Relaxed structures from a DFT study of the reaction GeH4(g) + H* → GeH3* + H2(g) (exchange with a surface group; the molecule's Ge atom gives one of its own H atoms to the leaving group, and takes the surface's) at a surface Si atom on H-covered Si(001)-2×1, with one C atom just under the site

They can include metastable forms and reference structures, such as a clean host or a free molecule. Learned potentials proposed many of the starting structures, and made any amorphous part.

A slab (CGeH52Si111), relaxed in r2SCAN+rVV10 with the first 64 atoms held:
165
Lattice="15.3748 0 0 0 15.3748 0 0 0 27.5" pbc="T T F"
H 1.922 0.789 6
H 5.766 0.789 6
H 9.609 0.789 6
H 13.453 0.789 6
H 1.922 3.055 6
H 5.766 3.055 6
H 9.609 3.055 6
H 13.453 3.055 6
H 1.922 4.633 6
H 5.766 4.633 6
H 9.609 4.633 6
H 13.453 4.633 6
H 1.922 6.899 6
H 5.766 6.899 6
H 9.609 6.899 6
H 13.453 6.899 6
H 1.922 8.476 6
H 5.766 8.476 6
H 9.609 8.476 6
H 13.453 8.476 6
H 1.922 10.742 6
H 5.766 10.742 6
H 9.609 10.742 6
H 13.453 10.742 6
H 1.922 12.32 6
H 5.766 12.32 6
H 9.609 12.32 6
H 13.453 12.32 6
H 1.922 14.586 6
H 5.766 14.586 6
H 9.609 14.586 6
H 13.453 14.586 6
Si 1.922 1.922 6.968
Si 5.766 1.922 6.968
Si 9.609 1.922 6.968
Si 13.453 1.922 6.968
Si 1.922 5.766 6.968
Si 5.766 5.766 6.968
Si 9.609 5.766 6.968
Si 13.453 5.766 6.968
Si 1.922 9.609 6.968
Si 5.766 9.609 6.968
Si 9.609 9.609 6.968
Si 13.453 9.609 6.968
Si 1.922 13.453 6.968
Si 5.766 13.453 6.968
Si 9.609 13.453 6.968
Si 13.453 13.453 6.968
Si 0 1.922 8.327
Si 3.844 1.922 8.327
Si 7.687 1.922 8.327
Si 11.531 1.922 8.327
Si 0 5.766 8.327
Si 3.844 5.766 8.327
Si 7.687 5.766 8.327
Si 11.531 5.766 8.327
Si 0 9.609 8.327
Si 3.844 9.609 8.327
Si 7.687 9.609 8.327
Si 11.531 9.609 8.327
Si 0 13.453 8.327
Si 3.844 13.453 8.327
Si 7.687 13.453 8.327
Si 11.531 13.453 8.327
Si 11.559 0 9.69
Si 15.327 0.002 9.691
Si 7.657 3.835 9.664
Si 15.358 3.847 9.689
Si 3.901 3.857 9.694
Si 11.564 3.854 9.692
Si 3.901 7.675 9.694
Si 7.657 7.696 9.663
Si 11.565 7.677 9.692
Si 15.358 7.684 9.688
Si 3.863 11.534 9.677
Si 7.647 11.534 9.677
Si 11.559 11.531 9.689
Si 15.327 11.53 9.691
Si 3.863 15.371 9.676
Si 7.648 15.372 9.676
Si 9.591 7.675 10.95
Si 1.911 0 10.956
Si 1.946 3.852 10.964
Si 9.591 3.857 10.95
Si 1.946 7.679 10.964
Si 1.911 11.53 10.957
Si 9.596 11.539 10.954
Si 9.596 15.367 10.955
Si 13.438 0.009 11.15
Si 13.463 3.844 11.123
Si 5.809 3.869 11.137
Si 5.809 7.663 11.137
Si 13.463 7.686 11.124
Si 5.753 11.542 11.104
Si 13.438 11.522 11.149
Si 5.753 15.362 11.102
Si 9.583 1.925 12.246
Si 9.583 9.607 12.245
Si 1.917 1.923 12.269
Si 2.038 5.766 12.295
Si 9.449 5.766 12.294
Si 1.916 9.607 12.27
Si 1.906 13.453 12.272
Si 9.589 13.453 12.284
Si 5.746 1.911 12.475
Si 13.48 5.764 12.515
Si 5.745 9.618 12.478
Si 5.753 13.453 12.517
Si 13.432 13.453 12.548
Si 13.432 1.945 12.556
Si 6.102 5.767 12.585
Si 13.431 9.587 12.555
C 7.894 5.767 13.486
Si 3.742 1.916 13.744
Si 7.749 2.021 13.706
Si 11.39 5.766 13.691
Si 7.75 9.509 13.708
Si 3.739 9.612 13.748
Si 0.114 1.935 13.777
Si 11.363 1.957 13.774
Si 0.173 5.765 13.762
Si 3.931 5.768 13.775
Si 0.112 9.595 13.776
Si 11.363 9.574 13.772
Si 0.1 13.453 13.775
Si 3.724 13.453 13.758
Si 7.772 13.453 13.777
Si 11.391 13.453 13.79
Si 8.249 4.191 14.605
Si 8.254 7.34 14.608
Si 10.641 3.919 14.9
Si 10.649 7.614 14.904
Si 0.721 0.005 14.987
Si 3.13 0.003 14.977
Si 10.768 0.025 14.987
Si 8.36 0.075 14.973
Si 0.794 3.851 14.979
Si 3.205 3.853 14.966
Si 0.782 7.679 14.985
Si 3.196 7.677 14.972
Si 0.72 11.526 14.986
Si 3.129 11.528 14.977
Si 8.361 11.457 14.973
Si 10.769 11.506 14.985
H 7.592 4.397 15.929
H 7.596 7.133 15.932
H 13.396 5.664 16.222
H 0.194 0.007 16.384
H 3.671 0.004 16.368
H 11.287 0.036 16.387
H 7.826 0.066 16.367
H 0.303 3.848 16.388
H 3.722 3.802 16.367
H 10.984 3.931 16.353
H 11.011 7.601 16.352
H 0.269 7.676 16.387
H 3.716 7.729 16.371
H 0.193 11.523 16.383
H 3.669 11.528 16.369
H 7.827 11.465 16.367
H 11.288 11.495 16.385
Ge 13.398 5.298 17.702
H 13.331 3.785 17.845
H 14.676 5.817 18.343
H 12.188 5.93 18.373

A slab (CGeH52Si111), relaxed in r2SCAN+rVV10 with the first 64 atoms held:
165
Lattice="15.3748 0 0 0 15.3748 0 0 0 27.5" pbc="T T F"
H 1.922 0.789 6
H 5.766 0.789 6
H 9.609 0.789 6
H 13.453 0.789 6
H 1.922 3.055 6
H 5.766 3.055 6
H 9.609 3.055 6
H 13.453 3.055 6
H 1.922 4.633 6
H 5.766 4.633 6
H 9.609 4.633 6
H 13.453 4.633 6
H 1.922 6.899 6
H 5.766 6.899 6
H 9.609 6.899 6
H 13.453 6.899 6
H 1.922 8.476 6
H 5.766 8.476 6
H 9.609 8.476 6
H 13.453 8.476 6
H 1.922 10.742 6
H 5.766 10.742 6
H 9.609 10.742 6
H 13.453 10.742 6
H 1.922 12.32 6
H 5.766 12.32 6
H 9.609 12.32 6
H 13.453 12.32 6
H 1.922 14.586 6
H 5.766 14.586 6
H 9.609 14.586 6
H 13.453 14.586 6
Si 1.922 1.922 6.968
Si 5.766 1.922 6.968
Si 9.609 1.922 6.968
Si 13.453 1.922 6.968
Si 1.922 5.766 6.968
Si 5.766 5.766 6.968
Si 9.609 5.766 6.968
Si 13.453 5.766 6.968
Si 1.922 9.609 6.968
Si 5.766 9.609 6.968
Si 9.609 9.609 6.968
Si 13.453 9.609 6.968
Si 1.922 13.453 6.968
Si 5.766 13.453 6.968
Si 9.609 13.453 6.968
Si 13.453 13.453 6.968
Si 0 1.922 8.327
Si 3.844 1.922 8.327
Si 7.687 1.922 8.327
Si 11.531 1.922 8.327
Si 0 5.766 8.327
Si 3.844 5.766 8.327
Si 7.687 5.766 8.327
Si 11.531 5.766 8.327
Si 0 9.609 8.327
Si 3.844 9.609 8.327
Si 7.687 9.609 8.327
Si 11.531 9.609 8.327
Si 0 13.453 8.327
Si 3.844 13.453 8.327
Si 7.687 13.453 8.327
Si 11.531 13.453 8.327
Si 11.559 0 9.689
Si 15.327 0.002 9.691
Si 7.657 3.835 9.664
Si 15.359 3.847 9.688
Si 3.902 3.856 9.694
Si 11.564 3.854 9.691
Si 3.902 7.675 9.694
Si 7.657 7.696 9.664
Si 11.564 7.677 9.691
Si 15.359 7.684 9.688
Si 3.863 11.534 9.678
Si 7.647 11.534 9.677
Si 11.558 11.531 9.69
Si 15.327 11.53 9.691
Si 3.863 15.372 9.677
Si 7.647 15.372 9.677
Si 9.591 3.857 10.949
Si 9.591 7.675 10.949
Si 1.911 0.001 10.957
Si 1.947 3.851 10.963
Si 1.947 7.679 10.963
Si 1.911 11.53 10.957
Si 9.596 11.539 10.955
Si 9.596 15.366 10.954
Si 13.438 0.008 11.148
Si 13.463 3.842 11.12
Si 5.81 3.869 11.139
Si 5.809 7.662 11.139
Si 13.463 7.689 11.121
Si 5.753 11.541 11.106
Si 13.438 11.522 11.149
Si 5.753 15.364 11.105
Si 9.583 1.924 12.244
Si 9.583 9.606 12.246
Si 1.916 1.924 12.271
Si 2.04 5.765 12.292
Si 9.449 5.766 12.292
Si 1.916 9.607 12.271
Si 1.906 13.453 12.272
Si 9.589 13.453 12.285
Si 5.745 1.914 12.48
Si 13.48 5.765 12.507
Si 5.745 9.617 12.481
Si 5.753 13.453 12.519
Si 13.431 13.453 12.547
Si 13.431 1.943 12.554
Si 6.103 5.766 12.589
Si 13.431 9.587 12.554
C 7.899 5.766 13.488
Si 3.738 1.919 13.75
Si 7.751 2.022 13.708
Si 11.391 5.765 13.685
Si 7.751 9.507 13.711
Si 3.738 9.611 13.75
Si 0.111 1.936 13.777
Si 11.363 1.957 13.77
Si 0.172 5.765 13.751
Si 3.927 5.765 13.78
Si 0.111 9.595 13.777
Si 11.364 9.573 13.773
Si 0.099 13.453 13.775
Si 3.724 13.453 13.759
Si 7.772 13.454 13.778
Si 11.391 13.453 13.79
Si 8.256 4.191 14.607
Si 8.257 7.338 14.612
Si 10.655 3.919 14.904
Si 10.655 7.611 14.906
Si 0.719 0.005 14.986
Si 3.128 0.003 14.978
Si 10.77 0.026 14.986
Si 8.362 0.075 14.974
Si 0.777 3.856 14.983
Si 3.192 3.854 14.974
Si 0.776 7.675 14.983
Si 3.192 7.677 14.974
Si 0.719 11.526 14.986
Si 3.128 11.528 14.978
Si 8.361 11.457 14.973
Si 10.769 11.506 14.986
H 7.572 4.396 15.917
H 7.594 7.13 15.933
H 11.041 3.934 16.346
H 0.191 0.006 16.383
H 3.668 0.003 16.37
H 11.29 0.038 16.385
H 7.828 0.068 16.369
H 3.711 3.804 16.374
H 0.256 3.871 16.383
H 11.028 7.594 16.352
H 0.255 7.659 16.382
H 3.711 7.727 16.374
H 0.192 11.524 16.383
H 3.668 11.529 16.37
H 7.829 11.465 16.368
H 11.289 11.495 16.385
H 9.424 5.736 17.851
H 8.792 3.372 18.261
Ge 8.621 4.804 18.745
H 7.15 5.187 18.684
H 9.119 4.917 20.178

A slab (CGeH52Si111), relaxed in r2SCAN+rVV10 with the first 64 atoms held:
165
Lattice="15.3748 0 0 0 15.3748 0 0 0 27.5" pbc="T T F"
H 1.922 0.789 6
H 5.766 0.789 6
H 9.609 0.789 6
H 13.453 0.789 6
H 1.922 3.055 6
H 5.766 3.055 6
H 9.609 3.055 6
H 13.453 3.055 6
H 1.922 4.633 6
H 5.766 4.633 6
H 9.609 4.633 6
H 13.453 4.633 6
H 1.922 6.899 6
H 5.766 6.899 6
H 9.609 6.899 6
H 13.453 6.899 6
H 1.922 8.476 6
H 5.766 8.476 6
H 9.609 8.476 6
H 13.453 8.476 6
H 1.922 10.742 6
H 5.766 10.742 6
H 9.609 10.742 6
H 13.453 10.742 6
H 1.922 12.32 6
H 5.766 12.32 6
H 9.609 12.32 6
H 13.453 12.32 6
H 1.922 14.586 6
H 5.766 14.586 6
H 9.609 14.586 6
H 13.453 14.586 6
Si 1.922 1.922 6.968
Si 5.766 1.922 6.968
Si 9.609 1.922 6.968
Si 13.453 1.922 6.968
Si 1.922 5.766 6.968
Si 5.766 5.766 6.968
Si 9.609 5.766 6.968
Si 13.453 5.766 6.968
Si 1.922 9.609 6.968
Si 5.766 9.609 6.968
Si 9.609 9.609 6.968
Si 13.453 9.609 6.968
Si 1.922 13.453 6.968
Si 5.766 13.453 6.968
Si 9.609 13.453 6.968
Si 13.453 13.453 6.968
Si 0 1.922 8.327
Si 3.844 1.922 8.327
Si 7.687 1.922 8.327
Si 11.531 1.922 8.327
Si 0 5.766 8.327
Si 3.844 5.766 8.327
Si 7.687 5.766 8.327
Si 11.531 5.766 8.327
Si 0 9.609 8.327
Si 3.844 9.609 8.327
Si 7.687 9.609 8.327
Si 11.531 9.609 8.327
Si 0 13.453 8.327
Si 3.844 13.453 8.327
Si 7.687 13.453 8.327
Si 11.531 13.453 8.327
Si 11.558 0 9.69
Si 15.327 0.002 9.691
Si 7.657 3.835 9.664
Si 15.359 3.846 9.688
Si 3.902 3.856 9.694
Si 11.564 3.854 9.691
Si 3.902 7.675 9.694
Si 7.657 7.696 9.664
Si 11.564 7.677 9.691
Si 15.359 7.685 9.688
Si 3.863 11.534 9.678
Si 7.647 11.534 9.677
Si 11.559 11.531 9.689
Si 15.327 11.53 9.691
Si 3.863 15.372 9.678
Si 7.647 15.372 9.678
Si 9.59 3.856 10.949
Si 9.59 7.675 10.949
Si 1.911 0.001 10.957
Si 1.947 3.851 10.963
Si 1.947 7.679 10.963
Si 1.911 11.53 10.957
Si 9.596 11.54 10.954
Si 9.596 15.367 10.956
Si 13.437 0.009 11.149
Si 13.463 3.842 11.12
Si 5.81 3.869 11.139
Si 5.81 7.662 11.139
Si 13.463 7.689 11.12
Si 5.753 11.541 11.105
Si 13.438 11.523 11.148
Si 5.753 15.365 11.106
Si 9.583 1.925 12.247
Si 9.583 9.607 12.244
Si 1.916 1.924 12.271
Si 2.04 5.765 12.291
Si 9.449 5.765 12.291
Si 1.916 9.607 12.27
Si 1.906 13.453 12.272
Si 9.589 13.453 12.285
Si 5.745 1.914 12.481
Si 13.48 5.765 12.506
Si 5.745 9.617 12.48
Si 5.753 13.453 12.519
Si 13.431 13.453 12.547
Si 13.431 1.944 12.555
Si 6.103 5.765 12.589
Si 13.431 9.588 12.553
C 7.899 5.766 13.489
Si 3.738 1.92 13.75
Si 7.751 2.024 13.712
Si 11.392 5.765 13.681
Si 7.752 9.509 13.709
Si 3.739 9.612 13.749
Si 0.111 1.936 13.777
Si 11.364 1.958 13.774
Si 0.172 5.765 13.75
Si 3.927 5.765 13.779
Si 0.111 9.595 13.776
Si 11.364 9.576 13.77
Si 0.099 13.453 13.774
Si 3.724 13.453 13.758
Si 7.772 13.453 13.778
Si 11.391 13.452 13.791
Si 8.258 4.193 14.613
Si 8.256 7.34 14.61
Si 10.655 3.922 14.907
Si 10.657 7.611 14.899
Si 0.718 0.005 14.986
Si 3.128 0.003 14.978
Si 10.77 0.025 14.986
Si 8.362 0.074 14.974
Si 0.776 3.856 14.983
Si 3.191 3.854 14.974
Si 0.776 7.675 14.981
Si 3.191 7.676 14.972
Si 0.719 11.526 14.986
Si 3.128 11.528 14.977
Si 8.361 11.456 14.975
Si 10.769 11.506 14.988
H 7.596 4.4 15.935
H 7.58 7.135 15.924
H 11.056 7.591 16.338
H 0.191 0.006 16.383
H 3.667 0.003 16.37
H 11.289 0.035 16.386
H 7.829 0.065 16.369
H 3.71 3.804 16.374
H 0.256 3.872 16.383
H 11.028 3.943 16.352
H 0.258 7.66 16.381
H 3.708 7.727 16.373
H 0.192 11.524 16.383
H 3.668 11.528 16.37
H 7.826 11.465 16.369
H 11.291 11.494 16.387
H 9.188 6.008 17.935
H 8.896 8.465 18.112
Ge 9.351 7.213 18.848
H 10.813 7.36 19.237
H 8.508 7.023 20.1

A slab (CGeH50Si111), relaxed in r2SCAN+rVV10 with the first 64 atoms held:
163
Lattice="15.3748 0 0 0 15.3748 0 0 0 27.5" pbc="T T F"
H 1.922 0.789 6
H 5.766 0.789 6
H 9.609 0.789 6
H 13.453 0.789 6
H 1.922 3.055 6
H 5.766 3.055 6
H 9.609 3.055 6
H 13.453 3.055 6
H 1.922 4.633 6
H 5.766 4.633 6
H 9.609 4.633 6
H 13.453 4.633 6
H 1.922 6.899 6
H 5.766 6.899 6
H 9.609 6.899 6
H 13.453 6.899 6
H 1.922 8.476 6
H 5.766 8.476 6
H 9.609 8.476 6
H 13.453 8.476 6
H 1.922 10.742 6
H 5.766 10.742 6
H 9.609 10.742 6
H 13.453 10.742 6
H 1.922 12.32 6
H 5.766 12.32 6
H 9.609 12.32 6
H 13.453 12.32 6
H 1.922 14.586 6
H 5.766 14.586 6
H 9.609 14.586 6
H 13.453 14.586 6
Si 1.922 1.922 6.968
Si 5.766 1.922 6.968
Si 9.609 1.922 6.968
Si 13.453 1.922 6.968
Si 1.922 5.766 6.968
Si 5.766 5.766 6.968
Si 9.609 5.766 6.968
Si 13.453 5.766 6.968
Si 1.922 9.609 6.968
Si 5.766 9.609 6.968
Si 9.609 9.609 6.968
Si 13.453 9.609 6.968
Si 1.922 13.453 6.968
Si 5.766 13.453 6.968
Si 9.609 13.453 6.968
Si 13.453 13.453 6.968
Si 0 1.922 8.327
Si 3.844 1.922 8.327
Si 7.687 1.922 8.327
Si 11.531 1.922 8.327
Si 0 5.766 8.327
Si 3.844 5.766 8.327
Si 7.687 5.766 8.327
Si 11.531 5.766 8.327
Si 0 9.609 8.327
Si 3.844 9.609 8.327
Si 7.687 9.609 8.327
Si 11.531 9.609 8.327
Si 0 13.453 8.327
Si 3.844 13.453 8.327
Si 7.687 13.453 8.327
Si 11.531 13.453 8.327
Si 11.56 -0.001 9.689
Si 15.328 0.002 9.691
Si 7.657 3.836 9.665
Si 15.359 3.847 9.688
Si 3.902 3.857 9.695
Si 11.563 3.854 9.691
Si 3.902 7.674 9.695
Si 7.656 7.696 9.665
Si 11.563 7.676 9.692
Si 15.359 7.684 9.688
Si 3.864 11.534 9.678
Si 7.647 11.534 9.677
Si 11.56 11.532 9.687
Si 15.328 11.53 9.69
Si 3.863 15.372 9.677
Si 7.647 15.372 9.677
Si 1.911 0.002 10.958
Si 1.947 3.853 10.964
Si 9.59 3.857 10.952
Si 1.947 7.679 10.964
Si 9.589 7.674 10.951
Si 1.911 11.531 10.957
Si 9.598 11.541 10.952
Si 9.597 15.365 10.953
Si 13.438 0.009 11.148
Si 13.462 3.842 11.12
Si 5.809 3.869 11.141
Si 5.809 7.661 11.141
Si 13.463 7.689 11.12
Si 5.753 11.54 11.107
Si 13.438 11.524 11.146
Si 5.752 15.363 11.105
Si 9.586 1.922 12.243
Si 9.585 9.609 12.241
Si 1.917 1.925 12.272
Si 2.04 5.767 12.294
Si 9.445 5.767 12.297
Si 1.916 9.608 12.27
Si 1.907 13.453 12.273
Si 9.59 13.452 12.284
Si 5.743 1.912 12.479
Si 13.477 5.765 12.506
Si 5.745 9.615 12.482
Si 13.431 9.59 12.55
Si 5.753 13.452 12.519
Si 13.432 13.453 12.546
Si 13.432 1.943 12.553
Si 6.1 5.765 12.595
C 7.895 5.758 13.495
Si 7.752 2.012 13.703
Si 0.168 5.765 13.749
Si 11.389 5.767 13.686
Si 7.756 9.504 13.704
Si 0.112 1.937 13.777
Si 3.738 1.921 13.752
Si 11.366 1.955 13.771
Si 3.924 5.769 13.788
Si 0.108 9.598 13.773
Si 3.737 9.612 13.751
Si 11.365 9.578 13.769
Si 7.773 13.448 13.777
Si 0.099 13.453 13.774
Si 3.724 13.453 13.759
Si 11.391 13.452 13.789
Si 8.262 4.176 14.602
Si 8.254 7.338 14.626
Si 10.657 3.918 14.903
Si 10.653 7.617 14.901
Si 0.718 0.005 14.986
Si 3.128 0.004 14.978
Si 10.77 0.023 14.985
Si 8.363 0.069 14.972
Si 0.775 3.857 14.984
Si 3.191 3.855 14.978
Si 0.765 7.677 14.978
Si 3.177 7.682 14.976
Si 0.718 11.527 14.986
Si 3.127 11.529 14.979
Si 8.361 11.451 14.973
Si 10.769 11.506 14.985
H 7.604 4.36 15.928
H 11.019 7.598 16.348
H 0.191 0.006 16.383
H 3.667 0.003 16.371
H 11.29 0.035 16.385
H 7.828 0.064 16.367
H 3.708 3.803 16.379
H 0.253 3.872 16.383
H 11.02 3.939 16.351
H 0.244 7.663 16.377
H 3.673 7.744 16.383
H 0.19 11.524 16.382
H 3.667 11.529 16.371
H 7.827 11.462 16.367
H 11.291 11.494 16.384
H 5.887 6.388 16.643
Ge 7.209 7.145 16.76
H 6.912 8.551 17.282
H 8.083 6.428 17.785
